Relaxed structures from a DFT study of these cases:
- a single Ru adatom on bare TaC(100)
- a 2-atom Ru cluster on bare TaC(100)
- a 3-atom Ru cluster on bare TaC(100)
- a 4-atom Ru cluster on bare TaC(100)
- a 5-atom Ru cluster on bare TaC(100)
- a 6-atom Ru cluster on bare TaC(100)

They can include metastable forms and reference structures, such as a clean host or a free molecule. Learned potentials proposed many of the starting structures, and made any amorphous part.

A slab (C52Ru6Ta52, net moment 1.6 μB), relaxed in RPBE with the first 52 atoms held:
110
Lattice="11.3545 0 0 0 11.3545 0 0 0 25.2" pbc="T T F"
C 0 0 2
Ta 2.184 0.437 2
C 4.367 0.873 2
Ta 6.551 1.31 2
C 8.734 1.747 2
Ta 10.918 2.184 2
C 1.747 2.62 2
Ta 3.93 3.057 2
C 6.114 3.494 2
Ta 8.298 3.93 2
C 10.481 4.367 2
Ta 1.31 4.804 2
C 3.494 5.24 2
Ta 5.677 5.677 2
C 7.861 6.114 2
Ta 10.044 6.551 2
C 0.873 6.987 2
Ta 3.057 7.424 2
C 5.24 7.861 2
Ta 7.424 8.298 2
C 9.608 8.734 2
Ta 0.437 9.171 2
C 2.62 9.608 2
Ta 4.804 10.044 2
C 6.987 10.481 2
Ta 9.171 10.918 2
Ta 0 0 4.227
C 2.184 0.437 4.227
Ta 4.367 0.873 4.227
C 6.551 1.31 4.227
Ta 8.734 1.747 4.227
C 10.918 2.184 4.227
Ta 1.747 2.62 4.227
C 3.93 3.057 4.227
Ta 6.114 3.494 4.227
C 8.298 3.93 4.227
Ta 10.481 4.367 4.227
C 1.31 4.804 4.227
Ta 3.494 5.24 4.227
C 5.677 5.677 4.227
Ta 7.861 6.114 4.227
C 10.044 6.551 4.227
Ta 0.873 6.987 4.227
C 3.057 7.424 4.227
Ta 5.24 7.861 4.227
C 7.424 8.298 4.227
Ta 9.608 8.734 4.227
C 0.437 9.171 4.227
Ta 2.62 9.608 4.227
C 4.804 10.044 4.227
Ta 6.987 10.481 4.227
C 9.171 10.918 4.227
Ta 2.196 0.435 6.415
Ta 10.906 2.19 6.404
Ta 3.94 3.068 6.423
Ta 1.298 4.816 6.419
Ta 3.066 7.423 6.417
Ta 0.428 9.149 6.421
Ta 4.825 10.048 6.434
Ta 9.154 10.917 6.426
C 4.365 0.877 6.51
Ta 6.558 1.319 6.534
C 8.742 1.74 6.53
C 1.748 2.621 6.502
C 6.105 3.494 6.515
Ta 8.289 3.922 6.513
C 10.486 4.359 6.529
C 3.483 5.244 6.521
Ta 5.681 5.688 6.509
C 7.859 6.114 6.474
Ta 10.034 6.542 6.531
C 0.877 6.987 6.523
C 5.235 7.871 6.531
Ta 7.425 8.297 6.54
C 9.614 8.738 6.534
C 2.624 9.608 6.5
C 6.988 10.483 6.539
C 0.003 11.349 6.498
Ta 0.028 0.001 8.585
Ta 4.313 0.858 8.621
Ta 1.754 2.617 8.592
Ta 2.612 9.609 8.594
C 6.525 1.299 8.729
Ta 8.799 1.708 8.729
Ta 6.024 3.48 8.736
C 8.307 3.933 8.658
Ta 10.552 4.338 8.707
Ta 3.46 5.24 8.653
C 5.647 5.676 8.651
Ta 7.859 6.115 8.674
C 10.064 6.548 8.656
Ta 0.894 6.991 8.656
Ta 5.181 7.895 8.727
C 7.424 8.323 8.669
Ta 9.658 8.785 8.715
Ta 6.981 10.478 8.706
C 2.176 0.436 8.792
C 10.932 2.173 8.782
C 3.9 3.052 8.771
C 1.318 4.791 8.797
C 3.044 7.44 8.79
C 0.446 9.179 8.785
C 4.786 10.052 8.8
C 9.202 10.91 8.779
Ru 6.935 1.752 10.593
Ru 8.027 4.09 10.625
Ru 5.944 5.772 10.615
Ru 9.716 6.372 10.592
Ru 7.472 7.949 10.604
Ru 7.864 6.017 12.207

A slab (C52Ru6Ta52), relaxed in PBEsol with the first 52 atoms held:
110
Lattice="11.3545 0 0 0 11.3545 0 0 0 25.2" pbc="T T F"
C 0 0 2
Ta 2.184 0.437 2
C 4.367 0.873 2
Ta 6.551 1.31 2
C 8.734 1.747 2
Ta 10.918 2.184 2
C 1.747 2.62 2
Ta 3.93 3.057 2
C 6.114 3.494 2
Ta 8.298 3.93 2
C 10.481 4.367 2
Ta 1.31 4.804 2
C 3.494 5.24 2
Ta 5.677 5.677 2
C 7.861 6.114 2
Ta 10.044 6.551 2
C 0.873 6.987 2
Ta 3.057 7.424 2
C 5.24 7.861 2
Ta 7.424 8.298 2
C 9.608 8.734 2
Ta 0.437 9.171 2
C 2.62 9.608 2
Ta 4.804 10.044 2
C 6.987 10.481 2
Ta 9.171 10.918 2
Ta 0 0 4.227
C 2.184 0.437 4.227
Ta 4.367 0.873 4.227
C 6.551 1.31 4.227
Ta 8.734 1.747 4.227
C 10.918 2.184 4.227
Ta 1.747 2.62 4.227
C 3.93 3.057 4.227
Ta 6.114 3.494 4.227
C 8.298 3.93 4.227
Ta 10.481 4.367 4.227
C 1.31 4.804 4.227
Ta 3.494 5.24 4.227
C 5.677 5.677 4.227
Ta 7.861 6.114 4.227
C 10.044 6.551 4.227
Ta 0.873 6.987 4.227
C 3.057 7.424 4.227
Ta 5.24 7.861 4.227
C 7.424 8.298 4.227
Ta 9.608 8.734 4.227
C 0.437 9.171 4.227
Ta 2.62 9.608 4.227
C 4.804 10.044 4.227
Ta 6.987 10.481 4.227
C 9.171 10.918 4.227
Ta 2.195 0.435 6.377
Ta 10.908 2.19 6.372
Ta 3.936 3.069 6.385
Ta 1.297 4.817 6.383
C 7.858 6.113 6.42
Ta 3.065 7.42 6.38
Ta 0.429 9.149 6.384
Ta 4.825 10.047 6.394
Ta 9.153 10.918 6.391
C 4.363 0.877 6.464
Ta 6.558 1.318 6.483
C 8.743 1.74 6.48
C 1.747 2.622 6.457
C 6.103 3.493 6.465
Ta 8.29 3.921 6.465
C 10.487 4.358 6.48
C 3.483 5.244 6.474
Ta 5.68 5.688 6.461
Ta 10.035 6.541 6.478
C 0.877 6.986 6.476
C 5.234 7.872 6.481
Ta 7.424 8.297 6.485
C 9.615 8.739 6.485
C 2.625 9.607 6.456
C 6.988 10.482 6.492
C 0.003 11.347 6.453
Ta 0.027 0 8.511
Ta 4.313 0.857 8.54
Ta 1.754 2.618 8.516
Ta 2.611 9.608 8.518
Ta 8.803 1.702 8.637
Ta 6.015 3.48 8.641
C 8.31 3.938 8.583
Ta 10.555 4.343 8.618
Ta 3.462 5.241 8.575
C 5.646 5.677 8.569
Ta 7.858 6.119 8.574
C 10.064 6.551 8.581
Ta 0.893 6.99 8.574
Ta 5.183 7.897 8.637
C 7.425 8.324 8.587
Ta 9.654 8.787 8.622
Ta 6.979 10.472 8.618
C 2.176 0.436 8.699
C 6.522 1.297 8.661
C 10.929 2.176 8.693
C 3.899 3.051 8.684
C 1.319 4.791 8.706
C 3.044 7.441 8.7
C 0.443 9.177 8.697
C 4.785 10.051 8.704
C 9.202 10.91 8.691
Ru 6.98 1.809 10.473
Ru 7.964 4.107 10.506
Ru 5.956 5.767 10.489
Ru 9.683 6.33 10.473
Ru 7.456 7.905 10.477
Ru 7.849 6.014 12.04
